Relaxed crystal structures

InAlW2O8 (P-3m1), relaxed in r2SCAN:
{"group": "P-3m1", "cell": {"a": 5.587, "c": 7.258}, "sites": [["In", "1a", 0, 0, 0], ["Al", "1b", 0, 0, 0.5], ["W", "2d", "1/3", "2/3", 0.2711], ["O", "2d", "1/3", "2/3", 0.0313], ["O", "6i", 0.1578, 0.8422, 0.3474]]}

LaAlNb2O8 (P-3m1), relaxed in r2SCAN:
{"group": "P-3m1", "cell": {"a": 5.694, "c": 6.394}, "sites": [["La", "1a", 0, 0, 0], ["Al", "1b", 0, 0, 0.5], ["Nb", "2d", "1/3", "2/3", 0.2456], ["O", "2d", "1/3", "2/3", 0.9667], ["O", "6i", 0.1501, 0.8499, 0.3167]]}
